Relaxed structures: SnTaNbO6

One point defect at a time was put into SnTaNbO6: O vacancy (site 4 of 6); O vacancy (site 5 of 6); O vacancy (site 6 of 6). The perfect cell has 27 atoms. Its lattice was held, and the atoms relaxed.

A neutral O vacancy (site 4 of 6) in SnTaNbO6 (Cm), 27-atom cell, spin-polarized, relaxed in HSE06:
26
Lattice="3.1249 0 -7.0445 -4.9738 -5.758 -0.0523 -4.9738 5.758 -0.0523" pbc="T T T"
Sn -6.894 0 -6.607
O -5.528 -1.596 -5.92
O -5.528 1.596 -5.92
O -7.821 0 -4.64
O -3.052 -1.996 -4.476
O -3.052 1.996 -4.476
Nb -4.86 -1.911 -4.267
Nb -4.86 1.911 -4.267
O -0.37 -1.958 -3.884
Nb 0.226 0 -3.915
O -0.37 1.958 -3.884
O -5.111 0 -3.757
O -6.658 -1.888 -3.087
O -6.658 1.888 -3.087
Ta -7.008 0 -2.717
O -1.731 0 -2.733
Ta -2.07 -1.952 -2.597
Ta -2.07 1.952 -2.597
O -8.766 0 -2.187
O -3.887 -1.95 -2.09
O -3.887 1.95 -2.09
O -6.07 0 -1.051
O -6.258 -3.392 -1.019
O -6.258 3.392 -1.019
Sn -5.004 -1.859 -0.249
Sn -5.004 1.859 -0.249

A neutral O vacancy (site 4 of 6) in SnTaNbO6 (Cm), 27-atom cell, spin-polarized, relaxed in PBEsol:
26
Lattice="3.1736 0 -6.7559 -4.9888 -5.7598 -0.022 -4.9888 5.7598 -0.022" pbc="T T T"
Sn -1.733 -2.003 -6.731
Sn -1.733 2.003 -6.731
Sn -6.942 0 -6.432
O -5.657 -1.79 -5.77
O -5.657 1.79 -5.77
O -3.02 -1.982 -4.392
O -7.914 0 -4.421
O -3.02 1.982 -4.392
Nb -4.844 -1.946 -4.096
Nb -4.844 1.946 -4.096
O -0.334 -1.891 -3.776
O -0.334 1.891 -3.776
O -5.155 0 -3.688
Nb 0.256 0 -3.674
O -6.635 -1.904 -2.906
O -6.635 1.904 -2.906
O -1.739 0 -2.607
Ta -2.065 -1.961 -2.458
Ta -6.922 0 -2.491
Ta -2.065 1.961 -2.458
O -3.881 -2.025 -1.996
O -8.748 0 -1.98
O -3.881 2.025 -1.996
O -6.249 -3.49 -0.824
O -6.106 0 -0.841
O -6.249 3.49 -0.824

A neutral O vacancy (site 4 of 6) in SnTaNbO6 (Cm), 27-atom cell, spin-polarized, relaxed in r2SCAN:
26
Lattice="3.1152 0 -6.9808 -4.9672 -5.758 -0.0557 -4.9672 5.758 -0.0557" pbc="T T T"
Sn -6.912 0 -6.602
O -5.543 -1.607 -5.93
O -5.543 1.607 -5.93
O -7.818 0 -4.617
O -3.035 -1.993 -4.461
O -3.035 1.993 -4.461
Nb -4.857 -1.913 -4.26
Nb -4.857 1.913 -4.26
O -0.365 -1.947 -3.866
Nb 0.223 0 -3.895
O -0.365 1.947 -3.866
O -5.111 0 -3.741
O -6.66 -1.889 -3.065
O -6.66 1.889 -3.065
Ta -6.996 0 -2.676
O -1.735 0 -2.696
Ta -2.071 -1.956 -2.557
Ta -2.071 1.956 -2.557
O -8.773 0 -2.164
O -3.889 -1.961 -2.062
O -3.889 1.961 -2.062
O -6.242 -3.384 -0.981
O -6.065 0 -1.012
O -6.242 3.384 -0.981
Sn -4.971 -1.859 -0.196
Sn -4.971 1.859 -0.196

A neutral O vacancy (site 5 of 6) in SnTaNbO6 (Cm), 27-atom cell, relaxed in HSE06:
26
Lattice="3.1249 0 -7.0445 -4.9738 -5.758 -0.0523 -4.9738 5.758 -0.0523" pbc="T T T"
O -0.674 0 -6.001
O -5.312 -2.097 -5.94
O -5.312 2.097 -5.94
O -3.04 -1.775 -4.428
O -3.04 1.775 -4.428
Nb -4.866 -1.92 -4.272
Nb -0.015 0 -4.301
O 1.824 0 -4.338
Nb -4.866 1.92 -4.272
O -5.356 0 -3.969
O -0.307 -1.874 -3.779
O -0.307 1.874 -3.779
O -6.646 -1.95 -2.926
O -6.646 1.95 -2.926
Ta -7.074 0 -2.651
Ta -2.064 -1.854 -2.599
Ta -2.064 1.854 -2.599
O -3.845 -1.811 -1.998
O -3.845 1.811 -1.998
O -8.758 0 -1.941
O -6.019 0 -1.055
O -1.215 -1.522 -1.019
O -1.215 1.522 -1.019
Sn -4.99 -1.777 -0.147
Sn -4.99 1.777 -0.147
Sn -0.024 0 -0.039

A neutral O vacancy (site 5 of 6) in SnTaNbO6 (Cm), 27-atom cell, relaxed in PBEsol:
26
Lattice="3.1736 0 -6.7559 -4.9888 -5.7598 -0.022 -4.9888 5.7598 -0.022" pbc="T T T"
Sn -6.723 0 -6.77
Sn -1.861 -1.811 -6.715
Sn -1.861 1.811 -6.715
O -5.353 -2.171 -5.726
O -0.725 0 -5.719
O -5.353 2.171 -5.726
O 1.94 0 -4.37
O -2.987 -1.773 -4.32
O -2.987 1.773 -4.32
Nb 0.108 0 -4.055
Nb -4.823 -1.936 -4.044
Nb -4.823 1.936 -4.044
O -5.327 0 -3.814
O -0.251 -1.873 -3.591
O -0.251 1.873 -3.591
O -6.636 -1.956 -2.777
O -6.636 1.956 -2.777
Ta -7.053 0 -2.53
Ta -2.045 -1.852 -2.44
Ta -2.045 1.852 -2.44
O -8.849 0 -2.026
O -3.858 -1.806 -1.937
O -3.858 1.806 -1.937
O -6.201 0 -0.867
O -1.253 -1.513 -0.825
O -1.253 1.513 -0.825

A neutral O vacancy (site 5 of 6) in SnTaNbO6 (Cm), 27-atom cell, relaxed in r2SCAN:
26
Lattice="3.1152 0 -6.9808 -4.9672 -5.758 -0.0557 -4.9672 5.758 -0.0557" pbc="T T T"
O -0.722 0 -5.963
O -5.278 -2.155 -5.933
O -5.278 2.155 -5.933
O -3.013 -1.749 -4.396
O 1.852 0 -4.379
O -3.013 1.749 -4.396
Nb 0.008 0 -4.253
Nb -4.849 -1.93 -4.245
Nb -4.849 1.93 -4.245
O -5.354 0 -3.968
O -0.291 -1.872 -3.725
O -0.291 1.872 -3.725
O -6.65 -1.955 -2.91
O -6.65 1.955 -2.91
Ta -7.065 0 -2.653
Ta -2.067 -1.85 -2.547
Ta -2.067 1.85 -2.547
O -3.86 -1.802 -1.971
O -8.806 0 -2.043
O -3.86 1.802 -1.971
O -1.23 -1.489 -0.962
O -6.073 0 -1.03
O -1.23 1.489 -0.962
Sn -9.905 0 -0.155
Sn -5 -1.772 -0.095
Sn -5 1.772 -0.095

A neutral O vacancy (site 6 of 6) in SnTaNbO6 (Cm), 27-atom cell, relaxed in HSE06:
26
Lattice="3.1249 0 -7.0445 -4.9738 -5.758 -0.0523 -4.9738 5.758 -0.0523" pbc="T T T"
Sn 2.461 0 -6.392
O -5.473 -2.004 -5.983
O 0.415 0 -5.954
O -5.473 2.004 -5.983
O -3.064 -1.947 -4.441
O -3.064 1.947 -4.441
Nb -4.889 -1.967 -4.331
Nb -4.889 1.967 -4.331
Nb 0.253 0 -4.112
O -5.253 0 -3.958
O -0.334 -1.846 -3.839
O -0.334 1.846 -3.839
O -6.65 -1.915 -3.115
O -6.65 1.915 -3.115
Ta -6.949 0 -2.712
O -1.776 0 -2.646
Ta -2.106 -1.923 -2.549
Ta -2.106 1.923 -2.549
O -8.779 0 -2.438
O -3.891 -1.983 -2.02
O -3.891 1.983 -2.02
O -6.211 0 -1.052
O -6.23 -3.534 -0.971
O -6.23 3.534 -0.971
Sn -4.997 -1.964 -0.144
Sn -4.997 1.964 -0.144

A neutral O vacancy (site 6 of 6) in SnTaNbO6 (Cm), 27-atom cell, relaxed in PBEsol:
26
Lattice="3.1736 0 -6.7559 -4.9888 -5.7598 -0.022 -4.9888 5.7598 -0.022" pbc="T T T"
Sn -1.791 -1.986 -6.724
Sn -1.791 1.986 -6.724
Sn 2.552 0 -6.235
O 0.457 0 -5.798
O -0.543 -3.734 -5.748
O -0.543 3.734 -5.748
O -3.022 -1.935 -4.354
O -3.022 1.935 -4.354
Nb -4.855 -1.955 -4.112
Nb -4.855 1.955 -4.112
Nb 0.254 0 -3.962
O -5.233 0 -3.754
O -0.314 -1.861 -3.696
O -0.314 1.861 -3.696
O -6.655 -1.915 -2.922
O -6.655 1.915 -2.922
Ta -6.981 0 -2.519
O -1.743 0 -2.528
Ta -2.082 -1.933 -2.421
Ta -2.082 1.933 -2.421
O -8.82 0 -2.217
O -3.896 -2.008 -1.969
O -3.896 2.008 -1.969
O -6.256 -3.586 -0.776
O -6.289 0 -0.842
O -6.256 3.586 -0.776

A neutral O vacancy (site 6 of 6) in SnTaNbO6 (Cm), 27-atom cell, relaxed in r2SCAN:
26
Lattice="3.1152 0 -6.9808 -4.9672 -5.758 -0.0557 -4.9672 5.758 -0.0557" pbc="T T T"
Sn 2.46 0 -6.485
O -5.463 -2.05 -5.992
O 0.426 0 -5.973
O -5.463 2.05 -5.992
O -3.052 -1.93 -4.412
O -3.052 1.93 -4.412
Nb -4.887 -1.969 -4.314
Nb -4.887 1.969 -4.314
Nb 0.254 0 -4.118
O -5.258 0 -3.943
O -0.336 -1.848 -3.814
O -0.336 1.848 -3.814
O -6.648 -1.921 -3.074
O -6.648 1.921 -3.074
Ta -6.958 0 -2.673
O -1.796 0 -2.593
Ta -2.107 -1.926 -2.506
Ta -2.107 1.926 -2.506
O -8.795 0 -2.414
O -3.893 -2.012 -1.985
O -3.893 2.012 -1.985
O -6.245 0 -1.008
O -6.205 -3.584 -0.913
O -6.205 3.584 -0.913
Sn -4.972 -1.987 -0.085
Sn -4.972 1.987 -0.085
